Relaxed crystal structures

Y2ONF (P-3m1), relaxed in r2SCAN+rVV10:
{"group": "P-3m1", "cell": {"a": 3.63, "c": 12.102}, "sites": [["Y", "2d", "1/3", "2/3", 0.8774], ["Y", "2d", "1/3", "2/3", 0.3518], ["N", "2c", 0, 0, 0.2641], ["O", "2d", "1/3", "2/3", 0.0723], ["F", "2d", "1/3", "2/3", 0.556]]}

YAcCF2 (P3m1), relaxed in r2SCAN+rVV10:
{"group": "P3m1", "cell": {"a": 3.886, "c": 6.623}, "sites": [["Y", "1b", "1/3", "2/3", 0.161], ["Ac", "1c", "2/3", "1/3", 0.7249], ["C", "1a", 0, 0, -0.0458], ["F", "1c", "2/3", "1/3", 0.3009], ["F", "1b", "1/3", "2/3", 0.5158]]}

YScCF2 (P3m1), relaxed in r2SCAN+rVV10:
{"group": "P3m1", "cell": {"a": 3.518, "c": 6.145}, "sites": [["Y", "1b", "1/3", "2/3", 0.23], ["Sc", "1c", "2/3", "1/3", 0.807], ["C", "1a", 0, 0, 0.0078], ["F", "1c", "2/3", "1/3", 0.4161], ["F", "1b", "1/3", "2/3", 0.6473]]}

YScCF2 (R-3m), relaxed in r2SCAN+rVV10:
{"group": "R-3m", "cell": {"a": 3.448, "c": 40.509}, "sites": [["Y", "6c", 0, 0, 0.2846], ["Sc", "6c", 0, 0, 0.4468], ["C", "6c", 0, 0, 0.0828], ["F", "6c", 0, 0, 0.353], ["F", "6c", 0, 0, 0.1939]]}

YTiO2N (P63/mmc), relaxed in r2SCAN+rVV10:
{"group": "P6_3/mmc", "cell": {"a": 3.504, "c": 11.714}, "sites": [["Y", "2a", 0, 0, 0], ["Ti", "2c", "1/3", "2/3", 0.25], ["N", "2b", 0, 0, 0.25], ["O", "4f", "1/3", "2/3", 0.0841]]}

Y2POF (P-3m1), relaxed in r2SCAN+rVV10:
{"group": "P-3m1", "cell": {"a": 3.886, "c": 13.086}, "sites": [["Y", "2d", "1/3", "2/3", 0.8928], ["Y", "2d", "1/3", "2/3", 0.3701], ["P", "2c", 0, 0, 0.2567], ["O", "2d", "1/3", "2/3", 0.0648], ["F", "2d", "1/3", "2/3", 0.55]]}

YScCCl2 (R3m), relaxed in r2SCAN+rVV10:
{"group": "R3m", "cell": {"a": 3.566, "c": 26.998}, "sites": [["Y", "3a", 0, 0, 0.3838], ["Sc", "3a", 0, 0, 0.6218], ["C", "3a", 0, 0, 0.0003], ["Cl", "3a", 0, 0, 0.2289], ["Cl", "3a", 0, 0, 0.7836]]}
